Relaxed structures from a DFT study of interstitial H in amorphous In-Ga-Zn oxide (In:Ga:Zn = 1:2:1)

They can include metastable forms and reference structures, such as a clean host or a free molecule. Learned potentials proposed many of the starting structures, and made any amorphous part.

A periodic cell (Ga36HIn18O99Zn18, charge +1), relaxed in HSE06:
172
Lattice="12.8074 0 0 0 12.8074 0 0 0 12.8074" pbc="T T T"
O 10.078 0.166 0.133
Ga 12.538 8.328 0.152
O 4.104 8.478 0.228
O 8.493 2.621 0.318
Ga 1.497 5.493 0.365
Zn 5.87 9.596 0.395
O 11.423 9.806 0.532
Ga 8.334 12.296 0.529
O 5.526 11.479 0.625
O 2.605 1.885 0.735
O 8.489 10.442 0.73
O 0.345 12.579 0.743
In 4.425 6.377 0.817
O 7.142 6.78 0.838
Ga 11.235 5.427 0.876
O 5.569 1.753 1.214
O 11.426 7.248 1.253
H 6.897 7.65 1.311
Zn 11.726 1.104 1.351
O 1.083 9.186 1.379
O 0.105 4.968 1.521
Ga 1.96 0.391 1.592
In 4.064 3.136 1.61
O 9.719 4.918 1.799
O 2.536 6.332 1.754
Ga 9.171 3.137 1.928
O 5.235 4.844 1.999
In 12.469 10.773 1.995
O 6.558 8.889 2.115
O 7.825 0.087 2.162
Zn 8.402 6.237 2.203
Ga 8.25 9.575 2.369
In 5.665 12.671 2.359
O 10.702 2.334 2.53
O 3.44 12.621 2.571
O 9.133 7.965 2.785
In 2.272 8.082 2.801
O 11.233 12.342 2.798
O 0.731 1.219 2.879
Ga 10.957 7.834 2.929
O 7.926 2.964 3.241
O 3.327 9.744 3.344
Zn 9.366 12.542 3.34
Zn 0.433 5.562 3.366
O 3.208 2.868 3.503
O 11.608 9.425 3.511
Ga 5.579 5.545 3.637
O 4.565 7.155 3.587
O 0.969 11.476 3.595
O 8.979 10.582 3.766
Ga 2.787 11.435 3.843
Ga 1.446 2.538 3.937
O 7.42 5.774 3.893
In 5.253 9.117 3.929
O 6.195 11.004 3.86
Ga 11.356 2.945 4.133
O 11.664 6.585 4.101
Ga 12.509 12.763 4.101
O 0.176 3.818 4.154
O 5.778 0.978 4.31
Ga 7.465 1.703 4.514
O 1.637 6.816 4.454
Zn 8.311 4.21 4.703
O 8.884 0.646 5.005
O 11.802 1.397 5.043
O 10.215 4.139 5.005
Ga 10.765 10.048 5.024
O 4.742 4.838 5.095
Zn 3.423 6.273 5.086
In 3.983 1.823 5.187
O 6.951 8.641 5.233
Ga 7.774 10.342 5.186
Zn 7.949 7.016 5.284
O 3.644 12.319 5.271
Zn 5.519 12.001 5.394
O 1.865 1.775 5.558
Ga 10.9 5.734 5.57
O 11.716 11.554 5.606
O 7.184 3.06 5.835
O 1.488 9.358 5.968
O 4.535 9.476 6.069
O 9.633 6.92 6.16
In 0.456 7.514 6.187
O 9.306 9.807 6.163
O 11.683 8.929 6.402
O 6.973 11.416 6.445
In 10.513 0.621 6.522
O 12.308 5.686 6.727
O 3.902 7.064 6.843
Ga 0.18 10.517 6.768
O 1.341 11.966 6.84
In 5.664 4.37 6.949
O 6.848 6.186 6.903
Ga 1.029 0.959 6.991
O 4.506 2.609 6.992
Ga 2.982 8.801 6.96
Zn 3.228 11.651 7.042
In 5.901 8.127 7.094
Ga 9.875 8.436 7.275
O 9.665 2.291 7.635
Zn 7.724 2.417 7.572
O 12.195 1.037 7.759
Ga 7.774 11.984 7.943
O 9.572 12.202 7.942
O 1.849 4.765 8.023
O 1.697 7.58 7.986
Zn 3.061 3.268 8.188
O 7.992 8.07 8.249
Ga 3.052 6.191 8.322
O 3.101 10.099 8.305
O 4.65 12.232 8.3
O 2.055 1.602 8.36
Ga 0.082 4.968 8.368
O 7.28 4.096 8.509
Ga 7.967 6.096 8.459
O 4.489 4.953 8.631
O 7.381 0.852 8.735
O 9.746 5.657 8.748
O 0.103 10.183 8.673
Zn 10.125 3.764 8.779
O 10.372 8.707 9.014
O 5.305 8.753 8.953
Zn 9.387 1.011 9.142
Ga 4.992 10.588 9.121
O 12.032 3.582 9.433
O 7.015 11.014 9.377
In 3.501 0.743 9.517
Ga 1.757 10.447 9.518
Zn 12.52 1.495 9.558
O 12.479 6.253 9.558
In 8.142 9.299 9.992
Ga 11.562 9.874 9.965
O 3.474 2.881 10.239
O 3.136 6.649 10.164
O 2.124 12.087 10.165
Zn 6.557 0.052 10.331
In 10.602 6.871 10.308
In 1.142 7.424 10.323
O 9.11 3.018 10.434
Ga 7.562 3.982 10.357
O 7.577 5.852 10.37
O 10.656 0.884 10.522
In 4.473 4.667 10.764
O 9.87 10.604 10.787
In 4.458 8.23 10.867
O 2.027 9.231 10.875
O 4.526 10.435 10.903
O 4.819 0.451 11.087
O 11.999 8.432 11.086
O 12.383 11.365 11.065
O 0.744 1.321 11.161
Ga 12.003 3.992 11.309
O 6.227 3.358 11.432
O 9.052 7.878 11.444
O 6.603 8.741 11.487
Ga 10.771 12.1 11.459
O 0.925 4.399 11.695
O 5.33 6.336 11.716
Ga 1.046 12.364 11.709
In 2.102 2.74 11.767
Ga 7.246 7.014 11.78
Ga 9.819 2.018 11.897
O 10.957 5.415 11.855
O 7.527 0.466 11.961
Ga 4.297 11.831 12.109
O 1.012 7.085 12.39
O 11.357 2.763 12.549
Zn 9.781 9.38 12.491
Ga 6.745 2.049 12.675
O 3.322 4.522 12.765
Zn 2.464 9.624 12.795
O 2.57 11.677 12.787

A periodic cell (Ga36HIn18O99Zn18, charge -1), relaxed in r2SCAN:
172
Lattice="12.8074 0 0 0 12.8074 0 0 0 12.8074" pbc="T T T"
O 2.682 11.705 0.098
O 11.511 10.172 0.213
Ga 1.271 5.71 0.344
O 3.996 8.398 0.286
O 10.187 12.792 0.256
O 8.574 2.497 0.384
Zn 5.826 9.388 0.484
In 4.687 6.084 0.626
Ga 8.422 12.147 0.56
O 6.869 6.524 0.711
O 8.567 10.291 0.711
O 5.61 11.348 0.716
O 2.645 1.836 0.784
Ga 11.021 5.706 0.808
O 0.432 12.667 0.824
O 11.13 7.615 0.925
O 5.657 1.533 1.196
O 1.072 9.206 1.226
Zn 11.791 1.18 1.453
O 12.69 5.378 1.524
O 2.668 6.153 1.457
In 4.223 2.957 1.612
Ga 2.031 0.407 1.761
O 9.584 5.059 1.75
Ga 9.215 3.222 1.941
In 12.533 10.856 1.942
O 5.275 4.683 2.083
Zn 8.092 6.329 2.112
O 7.884 12.757 2.183
O 6.478 8.993 2.268
In 2.595 8.035 2.389
Ga 8.185 9.56 2.375
In 5.729 12.535 2.518
O 10.705 2.383 2.65
O 3.492 12.59 2.72
O 9.029 7.949 2.784
Ga 10.854 7.925 2.756
O 11.339 12.446 2.87
O 0.842 1.236 3.07
O 7.975 3.011 3.269
O 11.477 9.539 3.308
Zn 9.463 12.668 3.31
Zn 0.417 5.708 3.352
O 3.341 9.706 3.364
O 3.297 2.821 3.499
O 4.521 7.133 3.518
O 0.996 11.431 3.553
Ga 5.526 5.502 3.663
O 8.909 10.642 3.747
O 7.361 5.788 3.906
O 11.586 6.696 3.88
Ga 1.536 2.689 3.975
O 0.2 3.925 4.043
In 5.243 9.085 4
Ga 2.791 11.367 3.959
O 6.076 11.034 4.147
O 5.816 1.088 4.208
Ga 11.409 2.991 4.22
O 1.704 6.953 4.199
Ga 12.635 12.758 4.257
Ga 7.484 1.73 4.538
Zn 8.332 4.261 4.731
Ga 10.563 10.192 4.785
O 8.959 0.713 4.99
O 10.256 4.225 5.021
O 4.651 4.863 5.126
Zn 3.383 6.354 5.053
O 11.951 1.498 5.216
In 4.053 1.718 5.171
Ga 7.657 10.431 5.193
Zn 7.883 7.02 5.305
Ga 10.942 5.868 5.413
O 6.881 8.65 5.378
O 3.588 12.343 5.402
O 11.483 11.627 5.508
O 1.908 2.221 5.715
O 7.247 3.068 5.896
In 0.615 7.765 5.908
O 1.54 9.63 5.95
O 9.634 6.972 6.064
O 9.25 9.825 6.09
Zn 5.201 11.489 6.055
O 11.72 9.058 6.167
O 4.522 9.599 6.217
O 0.979 12.293 6.204
O 12.444 6.046 6.414
O 7.046 11.535 6.52
In 10.487 0.619 6.569
Ga 0.059 10.686 6.611
Ga 0.778 1.252 6.835
O 6.915 6.067 6.845
O 3.875 7.139 6.777
In 5.668 4.321 6.913
O 4.545 2.546 7.008
Ga 10.11 8.486 6.993
Ga 2.957 9.011 7.14
In 5.841 8.032 7.238
Zn 2.75 12.191 7.181
H 12.009 3.791 7.42
O 9.668 2.237 7.703
Zn 7.739 2.369 7.658
O 12.167 1.028 7.919
Zn 2.89 3.126 7.894
O 1.903 4.786 7.864
O 1.689 7.717 7.883
Ga 0.06 4.999 7.966
Ga 7.886 11.918 8.05
O 9.689 12.133 8.03
O 2.249 1.186 8.053
Ga 3.08 6.21 8.272
O 2.655 10.517 8.282
O 4.682 12.209 8.252
Ga 7.897 5.918 8.532
O 12.653 10.424 8.52
O 7.216 4.008 8.645
O 4.602 5.103 8.572
O 9.724 5.518 8.648
O 7.455 7.793 8.636
Zn 10.453 3.678 8.72
O 7.465 0.795 8.824
O 10.123 8.61 8.794
O 4.685 8.835 8.826
Ga 4.422 10.644 9.177
Zn 9.503 0.958 9.284
O 12.455 6.171 9.32
O 7.134 10.942 9.449
In 3.695 0.819 9.535
Ga 11.285 9.809 9.641
Ga 1.339 10.756 9.697
Zn 12.452 1.416 9.765
O 12.029 3.352 9.82
O 3.443 2.859 9.98
O 2.992 6.7 10.085
In 1.049 7.498 10.079
In 8.072 9.213 10.058
In 10.574 6.697 10.2
O 2.359 12.186 10.29
Ga 7.803 3.791 10.439
Zn 6.67 12.662 10.382
O 9.271 2.747 10.493
O 7.841 5.637 10.536
In 4.772 4.423 10.568
O 10.783 0.609 10.682
In 4.412 8.149 10.849
O 11.909 8.464 10.811
O 1.856 9.337 10.779
O 9.974 10.547 10.757
O 4.474 10.394 10.997
O 12.77 11.466 11.014
O 4.974 0.419 11.154
O 0.916 1.444 11.227
O 6.377 3.14 11.384
O 5.328 6.276 11.41
O 9.076 7.804 11.401
O 6.538 8.638 11.52
Ga 12.05 3.821 11.559
Ga 11.062 11.796 11.693
In 2.328 2.832 11.793
O 10.985 5.344 11.83
Ga 7.239 6.884 11.77
Ga 1.271 12.549 11.845
O 7.683 0.328 11.977
Ga 9.913 1.746 12.009
O 0.977 4.358 11.963
O 0.856 7.186 12.197
Ga 4.418 11.828 12.217
Zn 9.835 9.202 12.514
O 3.858 4.161 12.552
Zn 2.477 9.71 12.617
Ga 6.848 1.878 12.692
Ga 12.542 8.558 12.701
O 11.377 2.596 12.785

A periodic cell (Ga36HIn18O99Zn18, charge -1), relaxed in HSE06:
172
Lattice="12.8074 0 0 0 12.8074 0 0 0 12.8074" pbc="T T T"
O 2.684 11.701 0.085
O 11.539 10.167 0.213
O 10.188 12.796 0.228
O 4.015 8.38 0.257
O 8.584 2.492 0.381
Ga 1.267 5.723 0.355
Zn 5.815 9.383 0.488
In 4.675 6.089 0.621
Ga 8.431 12.151 0.551
O 6.858 6.521 0.712
O 8.581 10.3 0.707
O 5.594 11.345 0.728
O 2.662 1.84 0.79
Ga 11.024 5.717 0.812
O 0.446 12.661 0.825
O 11.143 7.616 0.928
O 5.665 1.55 1.202
O 1.086 9.195 1.238
Zn 11.795 1.181 1.44
O 12.69 5.391 1.531
O 2.665 6.19 1.453
In 4.232 2.961 1.619
O 9.581 5.06 1.731
Ga 2.034 0.415 1.757
Ga 9.221 3.226 1.933
In 12.543 10.853 1.938
O 5.243 4.705 2.09
Zn 8.093 6.336 2.111
O 7.879 12.742 2.173
O 6.487 9.006 2.27
In 2.572 8.037 2.427
Ga 8.192 9.57 2.365
In 5.731 12.54 2.514
O 10.718 2.403 2.632
Ga 10.857 7.936 2.749
O 3.487 12.579 2.711
O 9.036 7.96 2.756
O 11.326 12.438 2.847
O 0.833 1.24 3.049
O 7.987 3.003 3.262
O 11.475 9.547 3.304
Zn 9.447 12.661 3.319
Zn 0.406 5.704 3.368
O 3.338 9.704 3.377
O 3.302 2.801 3.499
O 4.521 7.151 3.535
O 0.989 11.446 3.56
Ga 5.525 5.52 3.663
O 8.906 10.638 3.75
O 7.359 5.793 3.909
O 11.575 6.703 3.875
Ga 1.54 2.67 3.971
O 0.215 3.915 4.039
In 5.248 9.092 3.988
Ga 2.787 11.372 3.956
O 6.078 11.029 4.148
O 5.817 1.085 4.204
Ga 11.417 2.997 4.204
O 1.7 6.957 4.213
Ga 12.605 12.767 4.223
Ga 7.479 1.735 4.537
Zn 8.336 4.254 4.717
Ga 10.572 10.201 4.783
O 8.955 0.724 4.99
O 10.265 4.232 4.999
O 4.661 4.884 5.126
Zn 3.393 6.37 5.069
O 11.936 1.49 5.184
In 4.053 1.707 5.169
Ga 7.659 10.419 5.194
Zn 7.863 7.014 5.329
Ga 10.935 5.875 5.405
O 6.867 8.65 5.386
O 3.593 12.337 5.399
O 11.503 11.63 5.497
O 1.91 2.172 5.692
O 7.247 3.073 5.889
In 0.607 7.762 5.918
O 1.529 9.612 5.955
Zn 5.202 11.462 6.047
O 9.629 6.968 6.068
O 9.258 9.815 6.072
O 11.72 9.056 6.166
O 4.509 9.582 6.225
O 0.996 12.266 6.271
O 12.439 6.049 6.403
O 7.045 11.504 6.53
In 10.501 0.652 6.562
Ga 0.06 10.679 6.616
O 3.882 7.131 6.806
Ga 0.814 1.23 6.853
In 5.663 4.329 6.907
O 6.897 6.069 6.866
O 4.549 2.565 6.975
Ga 10.112 8.485 6.984
Ga 2.942 8.999 7.139
In 5.83 8.046 7.245
Zn 2.772 12.177 7.195
H 11.987 3.823 7.429
O 9.671 2.254 7.697
Zn 7.743 2.381 7.656
O 12.177 1.08 7.903
Zn 2.934 3.142 7.94
O 1.897 4.783 7.875
O 1.682 7.703 7.873
Ga 0.063 5.021 7.966
Ga 7.903 11.918 8.04
O 9.697 12.163 7.991
O 2.279 1.206 8.059
Ga 3.079 6.201 8.283
O 2.632 10.483 8.293
O 4.65 12.187 8.277
Ga 7.888 5.921 8.546
O 12.632 10.414 8.525
O 7.214 4.014 8.646
O 4.567 5.043 8.584
O 7.438 7.789 8.635
Zn 10.464 3.692 8.715
O 9.711 5.53 8.679
O 7.469 0.79 8.807
O 10.109 8.612 8.782
O 4.704 8.841 8.844
Ga 4.357 10.63 9.2
Zn 9.503 0.969 9.264
O 12.455 6.191 9.318
O 7.203 10.948 9.46
In 3.675 0.802 9.561
Ga 11.273 9.786 9.639
Ga 1.307 10.749 9.7
Zn 12.456 1.437 9.768
O 12.033 3.368 9.831
O 3.458 2.837 10.019
In 8.057 9.191 10.05
O 2.994 6.733 10.075
In 1.051 7.499 10.082
In 10.578 6.699 10.21
O 2.354 12.16 10.279
Ga 7.802 3.792 10.435
Zn 6.681 12.659 10.372
O 9.264 2.75 10.493
O 7.821 5.633 10.543
In 4.783 4.398 10.587
O 10.78 0.624 10.664
In 4.443 8.131 10.846
O 11.889 8.451 10.813
O 1.792 9.341 10.797
O 9.992 10.55 10.757
O 4.45 10.369 11.012
O 12.765 11.495 11.008
O 4.974 0.385 11.141
O 0.956 1.435 11.214
O 6.386 3.135 11.386
O 5.32 6.254 11.413
O 9.072 7.81 11.388
O 6.541 8.622 11.514
Ga 12.057 3.835 11.565
Ga 11.061 11.814 11.666
In 2.328 2.837 11.814
O 10.994 5.353 11.836
Ga 7.236 6.876 11.778
Ga 1.279 12.541 11.844
O 7.67 0.326 11.984
Ga 9.92 1.755 11.996
O 0.981 4.354 11.994
O 0.847 7.181 12.191
Ga 4.418 11.815 12.22
Zn 9.848 9.222 12.49
O 3.859 4.16 12.563
Zn 2.492 9.693 12.612
Ga 6.858 1.878 12.697
Ga 12.551 8.559 12.7
O 11.388 2.59 12.766

A periodic cell (Ga36HIn18O99Zn18, charge -1), relaxed in r2SCAN:
172
Lattice="12.8074 0 0 0 12.8074 0 0 0 12.8074" pbc="T T T"
Ga 12.54 8.501 0.012
O 2.653 11.631 0.029
O 4.097 8.408 0.22
O 10.104 0.017 0.256
O 11.472 10.088 0.324
O 8.557 2.544 0.406
Ga 1.327 5.664 0.431
Zn 5.899 9.42 0.445
In 4.688 6.202 0.636
Ga 8.347 12.178 0.567
O 6.913 6.582 0.666
O 8.538 10.312 0.722
O 5.602 11.373 0.708
O 2.664 1.847 0.788
O 0.413 12.599 0.786
Ga 11.062 5.67 0.859
O 11.134 7.558 1.028
O 5.64 1.629 1.224
O 1.073 9.186 1.322
Zn 11.824 1.241 1.47
O 2.689 6.208 1.547
In 4.19 3.054 1.623
O 12.724 5.336 1.597
Ga 1.995 0.405 1.691
O 9.603 5.052 1.785
Ga 9.208 3.223 1.978
Zn 8.1 6.271 2.047
In 12.496 10.851 1.981
O 5.285 4.775 2.076
O 6.504 8.988 2.247
O 7.842 12.775 2.2
Ga 8.192 9.604 2.401
In 5.682 12.602 2.493
In 2.501 8.017 2.585
O 10.706 2.429 2.684
O 3.431 12.605 2.695
Ga 10.868 7.925 2.832
O 11.274 12.468 2.805
O 0.74 1.288 2.93
O 9.01 7.941 2.897
O 7.957 3.049 3.291
Zn 9.417 12.631 3.341
Zn 0.375 5.692 3.447
O 11.481 9.537 3.381
O 3.319 9.757 3.356
O 3.247 2.881 3.494
O 4.496 7.189 3.573
O 0.936 11.502 3.619
Ga 5.532 5.576 3.672
O 8.96 10.631 3.776
Ga 1.483 2.655 3.936
O 7.373 5.838 3.884
O 11.548 6.677 3.96
In 5.249 9.144 3.952
Ga 2.739 11.407 3.969
O 0.187 3.921 4.138
O 6.119 11.084 4.084
Ga 12.509 0.013 4.178
O 5.786 1.116 4.212
Ga 11.367 3.038 4.274
O 1.67 6.922 4.314
Ga 7.463 1.753 4.536
Zn 8.303 4.326 4.752
Zn 8.201 7.361 4.755
O 8.913 0.702 5.013
Ga 10.679 10.127 4.968
O 10.221 4.263 5.093
O 4.687 4.9 5.132
Zn 3.377 6.332 5.106
O 11.909 1.502 5.191
In 4.014 1.749 5.166
Ga 7.707 10.497 5.186
O 6.966 8.705 5.259
O 3.595 12.345 5.383
Ga 10.897 5.907 5.532
O 11.533 11.691 5.526
O 1.874 2.014 5.608
O 7.245 3.097 5.887
O 1.637 9.557 5.934
Zn 5.232 11.518 5.894
In 0.568 7.765 6.048
O 9.569 7.044 6.059
O 4.64 9.578 6.136
O 11.774 9.141 6.228
O 9.254 9.871 6.17
O 12.407 6.04 6.51
O 7.017 11.538 6.524
O 1.124 12.154 6.479
In 10.508 0.608 6.582
Ga 0.143 10.619 6.676
O 3.928 7.164 6.805
Ga 0.869 1.142 6.904
In 5.686 4.339 6.93
O 4.554 2.585 6.969
O 6.878 6.106 6.969
Ga 3.058 8.951 7.031
In 5.999 8.04 7.104
Zn 2.929 12.114 7.248
Ga 9.624 8.454 7.283
H 12.019 3.768 7.465
Zn 7.774 2.387 7.614
O 9.696 2.245 7.704
O 1.911 4.782 7.844
O 12.19 1.036 7.915
O 1.738 7.697 7.941
Zn 2.995 3.18 8.009
Ga 0.078 4.967 8.015
Ga 7.844 11.992 8.039
O 2.329 1.266 8.066
O 9.644 12.169 8.057
Ga 3.08 6.212 8.269
O 7.962 8.064 8.296
O 3.017 10.35 8.272
O 4.737 12.281 8.289
Ga 7.996 5.908 8.455
O 7.281 4.003 8.598
O 4.527 4.998 8.577
O 9.811 5.553 8.627
O 0.092 10.295 8.59
Zn 10.484 3.687 8.723
O 7.451 0.855 8.828
O 10.433 8.631 8.893
O 5.152 8.785 8.859
Ga 4.947 10.626 9.107
Zn 9.485 1.015 9.288
O 12.523 6.099 9.423
O 7.026 10.995 9.425
In 3.616 0.77 9.605
Ga 1.69 10.52 9.565
Zn 12.452 1.402 9.769
Ga 11.529 9.879 9.82
O 12.031 3.329 9.856
O 3.44 2.846 10.061
O 3.063 6.655 10.1
In 8.166 9.304 10.063
In 10.649 6.762 10.204
In 1.103 7.417 10.187
O 2.229 12.118 10.215
Zn 6.614 0.017 10.381
Ga 7.76 3.853 10.406
O 7.785 5.734 10.396
O 9.241 2.821 10.515
In 4.677 4.505 10.627
O 10.736 0.663 10.691
In 4.423 8.208 10.809
O 2.031 9.228 10.827
O 9.949 10.524 10.775
O 12.009 8.439 10.945
O 4.553 10.429 10.908
O 12.569 11.349 11.024
O 4.908 0.446 11.201
O 0.911 1.35 11.233
O 6.355 3.234 11.405
O 5.355 6.335 11.417
O 9.114 7.803 11.403
O 6.629 8.701 11.465
Ga 12.036 3.851 11.576
Ga 7.268 6.937 11.725
Ga 10.94 11.859 11.704
In 2.28 2.794 11.814
Ga 1.166 12.396 11.772
O 10.989 5.372 11.866
O 7.622 0.391 11.991
Ga 9.882 1.805 12.023
O 0.963 4.345 12.017
Ga 4.399 11.78 12.189
O 0.919 7.162 12.31
Zn 9.826 9.21 12.534
O 3.766 4.259 12.596
Ga 6.825 1.966 12.715
Zn 2.497 9.622 12.735
O 11.37 2.609 12.803

A periodic cell (Ga36HIn18O99Zn18, charge -1), relaxed in HSE06:
172
Lattice="12.8074 0 0 0 12.8074 0 0 0 12.8074" pbc="T T T"
Ga 12.541 8.487 0.026
O 2.644 11.615 0.004
O 10.091 0.014 0.211
O 4.106 8.394 0.196
O 11.489 10.053 0.346
O 8.562 2.534 0.405
Ga 1.323 5.671 0.444
Zn 5.882 9.415 0.456
In 4.678 6.196 0.628
Ga 8.347 12.179 0.556
O 6.903 6.573 0.665
O 8.54 10.316 0.717
O 5.578 11.368 0.717
O 2.672 1.853 0.8
O 0.427 12.594 0.793
Ga 11.066 5.667 0.866
O 11.142 7.543 1.042
O 5.642 1.642 1.233
O 1.085 9.17 1.337
Zn 11.836 1.251 1.466
O 2.69 6.237 1.539
In 4.194 3.056 1.634
O 12.726 5.338 1.605
Ga 1.994 0.413 1.693
O 9.594 5.048 1.763
Ga 9.208 3.223 1.971
Zn 8.102 6.277 2.043
In 12.497 10.851 1.977
O 5.258 4.79 2.084
O 7.837 12.762 2.187
O 6.511 8.992 2.252
Ga 8.193 9.616 2.396
In 5.684 12.603 2.487
In 2.49 8.019 2.608
O 10.716 2.453 2.666
O 3.427 12.591 2.683
Ga 10.869 7.938 2.831
O 11.265 12.469 2.787
O 0.735 1.294 2.919
O 9.013 7.952 2.889
O 7.965 3.042 3.287
Zn 9.403 12.624 3.349
O 11.471 9.549 3.379
O 3.321 9.75 3.368
O 3.25 2.865 3.499
Zn 0.367 5.691 3.462
O 4.498 7.201 3.586
O 0.932 11.517 3.616
Ga 5.535 5.591 3.671
O 8.95 10.63 3.778
Ga 1.486 2.641 3.939
O 7.375 5.845 3.883
In 5.254 9.144 3.947
O 11.541 6.687 3.957
Ga 2.737 11.405 3.959
O 0.2 3.913 4.137
O 6.123 11.074 4.075
Ga 12.49 0.02 4.158
O 5.785 1.107 4.212
Ga 11.372 3.048 4.26
O 1.672 6.927 4.32
Ga 7.455 1.76 4.537
Zn 8.308 4.322 4.739
Zn 8.212 7.377 4.738
O 8.907 0.715 5.011
Ga 10.702 10.135 4.979
O 10.23 4.277 5.071
O 4.704 4.925 5.137
Zn 3.389 6.349 5.117
O 11.885 1.503 5.162
In 4.014 1.739 5.166
Ga 7.716 10.482 5.191
O 6.964 8.702 5.265
O 3.599 12.335 5.377
Ga 10.896 5.919 5.527
O 11.546 11.705 5.525
O 1.872 1.965 5.59
O 7.241 3.109 5.88
O 1.652 9.549 5.942
Zn 5.241 11.498 5.864
O 9.561 7.037 6.063
In 0.578 7.769 6.055
O 4.646 9.561 6.137
O 11.808 9.154 6.211
O 9.271 9.848 6.158
O 12.407 6.053 6.499
O 7.019 11.515 6.525
O 1.144 12.135 6.543
In 10.517 0.63 6.575
Ga 0.161 10.61 6.686
O 3.935 7.161 6.83
Ga 0.898 1.126 6.922
O 4.552 2.609 6.936
In 5.679 4.352 6.932
O 6.852 6.117 7.021
Ga 3.063 8.94 7.034
In 6 8.048 7.108
Ga 9.608 8.441 7.293
Zn 2.958 12.094 7.253
H 12.012 3.8 7.47
Zn 7.778 2.404 7.607
O 9.699 2.263 7.693
O 12.199 1.072 7.897
O 1.91 4.788 7.851
O 1.734 7.689 7.929
Zn 3.027 3.196 8.041
Ga 0.086 4.999 8.012
Ga 7.838 11.999 8.033
O 9.632 12.198 8.027
O 2.349 1.293 8.072
Ga 3.08 6.21 8.279
O 7.968 8.08 8.308
O 3.034 10.32 8.285
O 4.721 12.277 8.316
Ga 7.987 5.905 8.48
O 7.277 4.005 8.603
O 4.5 4.954 8.597
O 0.091 10.285 8.599
Zn 10.499 3.702 8.713
O 9.798 5.562 8.657
O 7.442 0.858 8.813
O 10.466 8.607 8.873
O 5.191 8.789 8.869
Ga 4.944 10.619 9.117
Zn 9.473 1.033 9.265
O 12.528 6.114 9.427
O 7.034 11.001 9.426
In 3.582 0.755 9.625
Ga 1.692 10.504 9.557
Zn 12.461 1.423 9.764
Ga 11.533 9.855 9.822
O 12.033 3.342 9.865
O 3.443 2.826 10.099
O 3.067 6.699 10.087
In 8.135 9.302 10.068
In 10.654 6.771 10.208
In 1.104 7.418 10.197
O 2.199 12.108 10.197
Zn 6.6 0.033 10.37
Ga 7.757 3.85 10.406
O 7.768 5.726 10.409
O 9.23 2.82 10.518
In 4.688 4.472 10.647
O 10.729 0.686 10.66
In 4.451 8.195 10.806
O 1.982 9.231 10.836
O 9.945 10.517 10.753
O 4.543 10.407 10.91
O 11.993 8.428 10.96
O 12.545 11.352 11.033
O 4.888 0.419 11.192
O 0.933 1.338 11.228
O 6.36 3.223 11.408
O 5.345 6.311 11.418
O 9.104 7.815 11.387
O 6.625 8.687 11.466
Ga 12.044 3.863 11.578
Ga 10.912 11.889 11.64
Ga 7.264 6.93 11.732
In 2.276 2.788 11.835
Ga 1.155 12.38 11.771
O 11.001 5.38 11.871
O 7.593 0.385 11.996
Ga 9.887 1.816 12.012
O 0.969 4.336 12.044
Ga 4.39 11.763 12.187
O 0.913 7.155 12.309
Zn 9.836 9.23 12.512
O 3.77 4.251 12.606
Ga 6.829 1.962 12.724
Zn 2.495 9.602 12.729
O 11.377 2.605 12.786
